Relaxed point defects in Na2TeO4 (Pbcn)

Each is one defect in a periodic cell, named by the atoms that it adds and removes. Nearby atoms may have rearranged, and its site needn't be the most stable one. Unless it was free, the lattice is the bulk crystal's, which may come from another functional.

One O vacancy (Na32O63Te16), relaxed in r2SCAN+rVV10:
111
Lattice="-11.3923 0 0 17.0884 0 10.397 0 12.1002 0" pbc="T T T"
O -10.131 6.767 0.272
O -3.726 0.591 0.383
O -9.412 0.667 0.384
O -4.534 6.65 0.373
O -4.365 3.922 0.594
O -9.64 10.035 0.575
O -3.937 9.965 0.554
Na -5.53 1.684 1.326
Na -8.354 2.705 1.265
Na -2.678 2.674 1.293
Te 0.28 5.037 1.321
Te -5.543 5.154 1.308
Na -2.661 7.663 1.309
Na -5.588 8.735 1.31
Na 0.129 8.701 1.285
Te -8.435 11.225 1.301
Te -2.753 11.163 1.302
Na 0.112 1.467 1.434
Na -8.414 7.755 1.352
O -0.916 3.769 2.021
O -6.699 3.902 2.027
O -1.613 9.896 2.016
O -7.309 9.951 2.023
O -1.702 0.514 2.243
O -7.373 0.583 2.231
O -0.799 6.508 2.198
O -6.584 6.625 2.226
O -4.512 5.421 2.972
O -3.78 11.446 2.976
O 1.914 11.521 2.963
O 1.859 2.144 3.132
O 1.24 5.417 3.136
O -3.86 2.081 3.169
O -4.421 8.152 3.171
O 1.272 8.163 3.189
Te -2.726 0.82 3.901
Te 2.983 0.873 3.892
Na 5.858 3.323 3.907
Na -2.678 4.296 3.872
Te 0.164 6.862 3.904
Te 5.83 6.897 3.901
Na -2.739 9.342 3.927
Na 2.955 9.369 3.922
Na 0.106 10.325 3.869
Na 5.799 10.347 3.9
Na 0.157 3.298 3.966
Na 3.014 4.297 3.997
O -1.537 2.041 4.612
O 4.156 2.099 4.621
O -1.056 8.08 4.585
O 4.647 8.129 4.606
O 4.832 5.402 4.825
O -1.724 11.424 4.837
O 3.975 11.466 4.816
O -0.877 5.372 4.858
O 1.951 0.643 5.564
O 7.64 0.606 5.582
O 1.132 6.679 5.637
O 6.866 6.658 5.563
O 1.36 3.93 5.811
O 7.037 3.93 5.769
O 1.746 10.015 5.758
O 7.461 9.986 5.787
Na 5.82 1.707 6.486
Na 3.012 2.677 6.523
Na 8.7 2.663 6.467
Te 0.164 5.149 6.509
Te 5.862 5.16 6.503
Na 2.976 7.724 6.535
Na 8.643 7.749 6.536
Na 0.086 8.738 6.476
Na 5.778 8.735 6.475
Te 2.941 11.217 6.49
Te 8.639 11.205 6.514
Na 0.155 1.693 6.558
O 10.437 3.847 7.209
O 4.718 3.881 7.198
O 4.071 9.937 7.194
O 9.777 9.946 7.245
O 4.017 0.565 7.424
O 9.703 0.588 7.424
O 4.814 6.607 7.423
O 10.448 6.575 7.468
O 6.902 5.419 8.157
O 12.561 5.428 8.192
O 7.614 11.536 8.18
O 13.321 11.491 8.168
O 6.938 8.187 8.295
O 13.279 2.116 8.409
O 7.592 2.202 8.442
O 12.636 8.16 8.359
Na 8.864 4.483 8.742
Te 14.403 0.831 9.113
Te 8.708 0.876 9.105
Na 5.806 3.327 9.073
Na 11.584 3.312 9.123
Na 14.411 4.375 9.099
Te 5.857 6.918 9.114
Te 11.511 6.902 9.108
Na 8.626 9.333 9.135
Na 14.344 9.347 9.1
Na 5.802 10.327 9.058
Na 11.5 10.346 9.089
O 15.609 2.028 9.845
O 9.916 2.066 9.836
O 10.343 8.133 9.837
O 16.035 8.135 9.804
O 10.51 5.395 10.037
O 16.276 5.396 10.006
O 15.382 11.413 10.028
O 9.68 11.453 10.023
